Relaxed structures from a DFT study of cleavage through a sheet of Ca on Cu sites in the (111) plane of Cu (Fm-3m); 4.52 Ca per nm² or 1 per 4 primitive cells of the plane, neutral cell, cut between atomic planes 2.06 Å apart

They can include metastable forms, forms that only their symmetry keeps from distorting, and reference structures, such as a clean host or a free molecule. Many lattices were held, and may come from another functional. Learned potentials proposed many of the starting structures, and made any amorphous part.

A slab (1 Ca and 27 Cu atoms), relaxed in r2SCAN with the first 4 atoms held:
28
Lattice="5.0534 0 0 2.5267 4.3764 0 0 0 24.9" pbc="T T F"
Cu 1.264 0.73 12.439
Cu 3.791 0.73 12.439
Cu 2.528 2.918 12.439
Cu 5.054 2.918 12.439
Cu 1.264 0.73 6.286
Cu 3.791 0.73 6.285
Cu 2.528 2.918 6.285
Cu 5.054 2.918 6.285
Cu 2.528 1.459 8.33
Cu 5.054 1.459 8.33
Cu 3.791 3.647 8.33
Cu 6.318 3.647 8.331
Cu 0.001 0 10.382
Cu 2.528 0 10.382
Cu 1.264 2.189 10.382
Cu 3.791 2.189 10.383
Cu 2.527 1.459 14.495
Cu 5.055 1.459 14.495
Cu 3.791 3.648 14.495
Cu 6.318 3.647 14.501
Cu 3.791 2.189 16.537
Cu 0.018 0.01 16.56
Cu 2.511 0.01 16.56
Cu 1.264 2.169 16.56
Cu 3.791 0.735 18.562
Cu 2.532 2.915 18.562
Cu 5.05 2.915 18.562
Ca 1.264 0.73 19.943

A periodic cell of the crystal with a sheet of the guest (CaCu27), relaxed in r2SCAN with its height free:
{"group": "R-3m", "cell": {"a": 5.053, "c": 44.408}, "sites": [["Ca", "3a", 0, 0, 0], ["Cu", "6c", 0, 0, 0.143], ["Cu", "6c", 0, 0, 0.286], ["Cu", "6c", 0, 0, 0.4317], ["Cu", "9e", 0, 0.5, 0], ["Cu", "18h", 0.0017, 0.5008, 0.8564], ["Cu", "18h", 0.0029, 0.5014, 0.4299], ["Cu", "18h", 0.0088, 0.5044, 0.2818]]}
